Relaxed structures from a DFT study of an O vacancy near the interface of amorphous HfO2 on amorphous In3GaZn2O8

They can include metastable forms and reference structures, such as a clean host or a free molecule. Learned potentials proposed many of the starting structures, and made any amorphous part.

A periodic cell (Ga20Hf80In60O319Zn40), relaxed in HSE06:
519
Lattice="11 11 0 -11 11 0 0 0 26.6804" pbc="T T T"
O 4.259 5.663 0.301
In -9.28 9.315 0.318
In 1.67 9.284 0.281
O 4.327 16.8 0.309
O -6.03 11.037 0.518
O 4.972 10.958 0.486
Ga 0.835 4.089 0.741
O -7.526 8.316 0.691
O 3.451 8.251 0.676
Ga 0.848 15.061 0.717
O -0.482 5.42 0.912
In -1.343 12.814 0.947
O -0.467 16.405 0.888
In -1.381 1.847 0.952
O 0.382 7.82 1.097
Zn 4.966 12.811 1.08
Zn -5.984 12.891 1.109
O 0.425 18.82 1.162
O -3.995 5.323 1.41
Zn -4.11 7.418 1.429
Zn 6.939 7.458 1.43
O -3.561 9.699 1.435
O -3.992 16.324 1.416
O -2.153 7.359 1.549
O 7.401 9.653 1.46
O -2.11 18.375 1.627
In -1.397 9.398 1.791
In -1.361 20.405 1.818
O 0.529 2.647 1.918
O 0.703 10.24 1.93
O 0.539 13.633 1.914
O 1.956 16.056 1.93
O 0.716 21.248 1.939
O 1.931 5.05 1.985
In -6.19 9.544 1.973
In 4.782 9.531 2.002
In 3.653 6.474 2.106
In 3.674 17.534 2.093
In -2.14 5.289 2.332
Zn -3.777 11.414 2.32
Zn 7.213 11.382 2.335
In -9.251 12.007 2.346
Zn 5.887 15.084 2.328
In -2.114 16.285 2.32
Ga 0.707 6.455 2.36
In 1.736 11.998 2.395
O -7.487 13.162 2.448
Ga 0.748 17.439 2.392
O -1.758 11.415 2.488
O 9.232 11.407 2.478
O 3.504 13.136 2.464
O 6.365 13.226 2.504
O -4.62 13.267 2.537
Zn -5.032 15.137 2.484
O 5.351 7.622 2.708
O -1.897 3.227 2.754
O -5.63 7.651 2.754
O -1.88 14.227 2.758
O -7.902 10.406 3.027
O 3.091 10.396 3.023
O 2.102 7.336 3.23
Zn 3.02 3.826 3.334
Zn 3.028 14.849 3.28
O 2.134 18.317 3.28
O 4.619 16.036 3.407
O 4.604 5.036 3.459
O -5.216 10.689 3.55
O -0.495 5.916 3.646
O 5.765 10.679 3.563
O -0.481 16.896 3.65
In 1.513 9.19 3.754
Zn -6.71 11.889 3.834
In 1.557 20.186 3.799
O -0.756 9.082 3.886
Zn 4.278 11.884 3.864
Zn 7.709 13.439 3.945
O -0.708 20.096 3.915
In -0.062 3.511 3.994
Zn -3.246 13.445 3.978
In -0.057 14.5 4.008
O -3.093 5.651 4.243
O -3.105 16.636 4.23
O 0.652 1.348 4.276
O 0.646 12.326 4.294
In -1.079 11.114 4.541
In 9.941 11.128 4.537
In -5.243 6.569 4.653
In 5.739 6.602 4.66
In -1.782 7.383 4.692
In -1.778 18.385 4.658
O 1.83 3.948 4.827
O 7.254 8.101 4.838
O 1.838 14.984 4.768
O -3.748 8.092 4.899
O 7.999 11.677 4.933
O -3.011 11.687 4.954
In -4.382 9.932 5.355
In 6.627 9.931 5.355
O 3.452 12.329 5.501
O -7.529 12.366 5.466
O -1.22 3.709 5.675
O 3.809 6.915 5.686
O -3.972 14.11 5.679
O 7.051 14.088 5.666
O -1.242 14.677 5.668
O 1.83 9.245 5.793
O 3.856 17.877 5.755
Ga -2.933 4.659 5.853
Ga -2.947 15.672 5.856
O 1.859 20.124 5.857
In 2.575 5.283 6.248
In -9.475 12.322 6.245
In 2.59 16.244 6.237
O -4.701 5.477 6.335
In 1.513 12.195 6.275
O -4.712 16.53 6.35
O -6.278 9.722 6.37
O 4.73 9.708 6.358
O -0.339 11.061 6.531
O 10.716 11.08 6.526
O -1.154 18.959 6.548
O -1.113 7.942 6.562
Ga -7.599 8.419 6.632
Ga 3.349 8.462 6.568
Zn 5.48 14.577 6.846
Ga -6.764 11.441 6.873
Ga 4.229 11.408 6.91
In 7.618 12.437 6.937
Zn -5.523 14.614 6.88
Zn 0.3 9.187 7.001
In -3.405 12.451 6.956
Zn 0.282 20.185 6.983
O -3.58 10.387 7.236
O 7.467 10.371 7.216
O -5.463 12.594 7.42
O 5.557 12.558 7.4
O 3.799 4.259 7.515
O -2.234 5.345 7.468
O 0.99 5.551 7.503
O 3.8 15.195 7.496
O -2.224 16.333 7.451
O 0.984 16.526 7.47
In -0.465 4.02 7.692
In -0.475 14.985 7.684
O 2.708 11.313 7.915
O -8.293 11.389 7.867
O 0.82 13.281 7.944
Ga -1.911 18.074 7.927
O 0.832 2.329 7.954
Ga -1.867 7.08 7.957
O -1.939 2.307 8.085
Zn -4.544 6.01 8.148
O -1.959 13.318 8.099
Zn -4.651 17.074 8.166
O 2.841 8.112 8.315
O -8.017 8.1 8.458
In -0.722 11.59 8.582
In 10.306 11.578 8.568
O -3.477 7.578 8.75
O 7.494 7.588 8.747
O 6.337 15.033 8.794
O -4.68 15.107 8.816
O 0.457 9.776 8.889
O 0.522 20.75 8.891
Zn 1.45 6.743 9.004
Zn 1.344 17.646 9.011
In -3.992 9.678 9.112
In 7.03 9.709 9.105
O -0.614 7.037 9.316
O -0.665 18.027 9.279
Zn -5.616 12.338 9.427
Zn 5.408 12.314 9.406
Zn 2.101 12.962 9.387
Zn -8.901 13.062 9.407
In 4.301 4.494 9.548
In 2.606 9.826 9.532
In -8.367 9.972 9.454
In 4.323 15.421 9.528
O -6.079 10.412 9.605
O 4.976 10.387 9.595
O 9.07 10.034 9.737
O 7.275 12.188 9.74
In -2.995 3.325 9.753
O -1.002 4.253 9.81
O -5.689 6.361 9.753
O 5.254 6.443 9.828
O -1.986 10.057 9.769
O -3.753 12.259 9.764
In -3.008 14.371 9.774
O -0.989 15.254 9.806
O 3.978 13.434 9.913
O -7.027 13.496 9.932
O 2.668 16.611 10.195
O 2.65 5.667 10.272
Ga -0.524 8.814 10.28
Ga -0.489 19.779 10.275
O -0.577 1.215 10.516
O -0.598 12.219 10.534
In -7.288 7.364 10.558
O 1.308 8.036 10.741
O 1.237 18.841 10.749
Ga -1.248 5.922 10.794
O -8.695 11.525 10.764
O 2.285 11.464 10.761
Ga -1.222 16.918 10.8
In -4.061 7.048 11.032
In 6.993 7.086 10.974
In 3.753 7.233 11.082
O -4.456 9.062 11.129
O 1.622 3.005 11.222
O -3.034 5.271 11.18
O 6.648 9.111 11.177
O 1.633 13.988 11.194
O -3.015 16.291 11.181
O -1.89 7.671 11.341
In -2.496 11.605 11.27
In 8.533 11.563 11.255
O -1.855 18.674 11.352
O -7.555 9.121 11.528
Ga 5.147 10.149 11.549
In -0.415 3.049 11.581
O 3.548 9.173 11.592
Ga -5.933 10.109 11.572
In -0.4 14.053 11.598
O -2.505 2.696 11.77
Zn -10.262 11.383 11.839
O -2.501 13.727 11.793
Zn 0.723 11.39 11.855
In 3.543 12.929 11.946
In -7.45 12.944 11.97
In 2.016 4.821 12.131
O -0.231 9.691 12.104
O 4.014 15.057 12.129
In 2.038 15.828 12.079
O -0.154 20.671 12.078
O 4.013 4.073 12.17
O -0.155 5.259 12.182
O -5.614 11.874 12.242
O -0.132 16.244 12.178
O 5.415 11.893 12.254
O -5.733 6.786 12.492
O 5.376 6.781 12.531
In 1.296 8.338 12.804
In 1.36 19.295 12.782
Zn -2.983 4.21 12.897
Zn -2.91 15.26 12.926
O -2.983 10.684 13.03
O -0.192 1.515 13.15
In -1.92 8.793 13.094
O 8.11 10.727 13.062
In -1.857 19.804 13.105
O 2.555 6.609 13.226
O -0.207 12.526 13.169
Ga 4.956 16.134 13.231
Ga 4.978 5.131 13.264
O 2.263 17.467 13.451
O -5.879 9.827 13.618
O -8.384 12.016 13.625
O 2.595 12.012 13.576
O 5.206 9.865 13.684
O 6.363 15.121 13.792
O -4.581 15.168 13.805
O -0.34 7.519 13.885
O -0.317 18.548 13.922
O 1.192 3.954 13.969
Zn -5.229 8.019 13.972
Zn 5.864 8.056 13.97
O 1.223 14.911 13.959
O -3.347 7.743 14.077
O 7.724 7.813 14.154
Hf -4.676 11.377 14.183
Hf 6.364 11.413 14.224
Zn 3.374 10.374 14.308
O -1.838 4.625 14.412
Hf -0.062 5.604 14.371
Zn -7.659 10.345 14.386
O -1.74 15.663 14.422
Hf 0.081 16.639 14.38
Hf 1.138 2.053 14.672
O 2.208 8.784 14.685
Zn 9.75 11.733 14.669
Zn -1.251 11.76 14.695
Hf 1.17 13.044 14.684
O 2.201 19.764 14.727
O 4.333 5.324 15.012
O 4.323 16.311 14.998
O 5.205 12.925 15.105
O -5.745 12.962 15.058
Hf 3.127 6.992 15.34
O -10.533 10.982 15.42
O 0.454 10.958 15.368
O 8.074 11.416 15.431
O -2.97 11.49 15.394
Hf 3.107 17.95 15.377
Zn -2.768 6.73 15.545
Zn -2.653 17.761 15.57
O -0.613 2.451 15.656
O -6.151 7.982 15.713
O 4.884 7.983 15.667
O -0.589 13.446 15.694
O 1.458 5.938 15.827
Hf -5.144 14.938 15.753
Hf 5.8 14.89 15.755
O 1.516 16.853 15.973
O -5.238 10.684 16.085
O 5.847 10.758 16.184
O -8.574 13.386 16.218
O 2.439 13.383 16.245
O -1.038 5.975 16.261
O 3.101 10.739 16.261
O -0.96 16.982 16.283
Hf -1.793 3.89 16.424
O -4.032 5.426 16.383
O -7.901 10.684 16.377
O 7.467 13.792 16.39
O -3.489 13.86 16.414
Hf -1.72 14.927 16.42
O -3.98 16.459 16.381
Hf 1.359 9.752 16.608
Hf -9.686 9.737 16.667
Hf -6.715 12.266 16.729
Hf 4.339 12.197 16.849
O 7.666 7.916 17.129
O -3.402 7.975 17.06
Hf 5.829 8.924 17.186
Hf -5.209 8.965 17.239
O 2.508 7.841 17.289
O -0.203 8.304 17.33
Hf 7.802 11.906 17.344
Hf -3.206 11.983 17.305
O 4.644 14.407 17.349
O -6.38 14.455 17.292
O 2.478 18.822 17.351
O -0.218 19.278 17.453
O 0.091 4.111 17.59
Hf 0.598 6.422 17.625
O -1.5 10.693 17.602
O 0.136 15.121 17.622
O 9.507 10.655 17.718
Hf 0.593 17.388 17.717
Hf 1.962 3.311 17.902
Hf 2.033 14.324 17.921
O -5.168 12.256 18.096
O -2.396 4.631 18.23
O -1.772 2.041 18.306
Hf -3.942 6.021 18.344
Hf -1.95 8.824 18.286
O 5.946 12.271 18.32
O -1.745 13.053 18.314
O -2.342 15.656 18.26
O -5.741 7.323 18.379
O 5.298 7.387 18.41
O 1.305 10.706 18.429
Hf -3.892 17.032 18.35
Hf -1.96 19.8 18.434
O 4.49 9.91 18.477
O 7.233 10.025 18.517
O -3.727 10.114 18.539
O -9.658 10.608 18.519
O 2.136 5.19 18.677
O -7.653 12.906 18.657
O 3.352 12.882 18.678
O -6.372 9.778 18.791
O 2.16 16.184 18.784
O 0.879 2.107 19.087
Hf -7.509 8.039 19.214
Hf -0.474 11.525 19.167
O 0.876 13.169 19.158
Hf -0.478 0.537 19.271
Hf 3.555 8.166 19.27
Hf -5.807 14.003 19.307
O -4.978 15.778 19.308
Hf -0.97 3.65 19.434
Hf 5.249 13.993 19.446
Hf -0.916 14.678 19.447
O 5.983 15.813 19.358
O -0.357 5.882 19.489
O -2.665 7.209 19.467
O -0.371 16.793 19.592
O -2.645 18.127 19.58
O 1.423 7.747 19.71
O 1.411 18.681 19.787
O -0.96 9.502 19.924
Hf 5.912 10.699 20.018
Hf -4.864 10.936 20.092
Hf -8.396 11.59 20.063
Hf 2.526 11.649 20.085
O -4.184 13.086 20.061
O -0.999 20.516 20.093
O 6.838 13.444 20.506
Hf 1.466 5.803 20.571
O 3.541 6.583 20.566
O -2.266 4.495 20.744
O -8.051 9.594 20.743
O 2.723 9.678 20.692
O 4.534 12.038 20.707
O -6.437 12.062 20.695
Hf 1.485 16.755 20.7
O 3.647 17.641 20.658
O -1.093 1.891 20.751
O 5.103 9.033 20.829
O -1.169 12.893 20.763
O -2.363 15.223 20.885
O 0.516 3.986 20.978
O -10.212 11.13 21.01
O 0.659 11.169 20.975
Hf -1.729 6.361 21.138
O -6.573 14.725 21.099
O 4.291 14.679 21.144
O 0.455 14.971 21.108
Hf 0.675 9.072 21.189
Hf 0.762 20.049 21.245
O 7.359 10.637 21.349
Hf -1.774 17.172 21.253
O -3.213 11.213 21.386
O -5.143 9.535 21.579
O -8.601 12.954 21.647
Hf -3.013 13.356 21.608
O 2.34 12.891 21.716
O 0.095 6.971 21.886
O 0.048 17.903 21.939
Hf 7.485 14.497 21.997
Hf 0.431 2.149 22.068
O -2.988 7.633 22.072
Hf 0.403 13.095 22.138
O -2.938 18.581 22.135
Hf 4.213 5.515 22.15
Hf 4.391 16.489 22.21
O -4.592 5.202 22.38
O 2.245 5.571 22.472
Hf 3.976 9.046 22.511
O 2.275 16.634 22.547
Hf -6.94 9.171 22.618
Hf 8.319 9.536 22.589
Hf -3.04 9.578 22.592
Hf -6.756 13.171 22.602
O -0.932 9.414 22.728
Hf 4.196 13.134 22.655
O 2.002 8.511 22.768
O 2.032 19.529 22.812
O -0.675 20.383 22.814
O 5.064 7.189 22.963
O 4.215 10.947 23.039
O -4.598 13.233 22.988
O -2.145 5.391 23.065
O -6.907 11.121 23.123
O -6.144 7.335 23.23
O 6.209 13.338 23.245
O -2.322 16.38 23.187
O -2.112 2.65 23.268
O -1.889 13.421 23.378
O 4.065 15.041 23.636
O -6.715 15.06 23.557
O 0.654 0.702 23.717
O 0.61 11.625 23.699
O 0.447 3.26 23.783
Hf -3.757 6.599 23.779
Hf 1.335 6.87 23.821
O 0.56 14.215 23.823
Hf 1.355 17.886 23.837
Hf -3.685 17.754 23.973
O 7.375 8.765 24.229
O -2.476 10.88 24.247
O 8.698 10.953 24.17
O -3.788 8.654 24.254
Hf -1.278 4.207 24.525
O 3.29 12.768 24.529
Hf -1.205 15.131 24.488
Hf -0.561 10.21 24.618
O -7.684 13.007 24.582
O 3.934 9.032 24.692
Hf -3.455 12.732 24.719
Hf 7.572 12.685 24.652
Hf -0.444 21.275 24.706
O -7.11 9.214 24.758
O -0.045 5.89 24.907
O 2.904 6.267 24.864
O 6.168 11.191 24.928
O -4.881 11.267 24.939
O -0.111 16.903 24.869
O -5.235 5.803 25.004
O -5.198 16.788 24.983
O 2.819 17.314 25.035
O 0.559 8.464 25.172
Hf 4.145 10.997 25.168
Hf -6.902 11.168 25.238
Hf 1.184 1.909 25.286
Hf 1.231 12.786 25.289
O 0.611 19.493 25.26
O -2.918 14.564 25.43
O -2.955 3.497 25.478
Hf 3.889 4.215 25.525
O -2.585 6.256 25.455
Hf -6.486 7.401 25.587
Hf 3.853 15.343 25.607
O -2.62 17.488 25.612
Hf 4.487 7.322 25.708
Hf -3.717 9.908 26.051
Hf 7.332 9.915 26.084
O -0.181 0.618 26.186
O -0.397 3.147 26.183
O -1.724 9.138 26.173
O 2.347 11.111 26.211
O -0.19 11.526 26.155
O -0.382 14.099 26.169
O -1.657 20.204 26.237
O 2.163 3.541 26.263
Zn -4.22 4.691 26.29
Hf -0.989 7.117 26.331
O -8.684 11.246 26.274
O -5.651 14.13 26.331
O 2.188 14.453 26.266
Zn -4.214 15.679 26.31
Hf -0.903 18.143 26.375
O 6.116 8.246 26.457
O 5.246 14.235 26.497
O -4.946 8.31 26.553
O -3.042 11.997 26.62
O 7.968 11.952 26.6
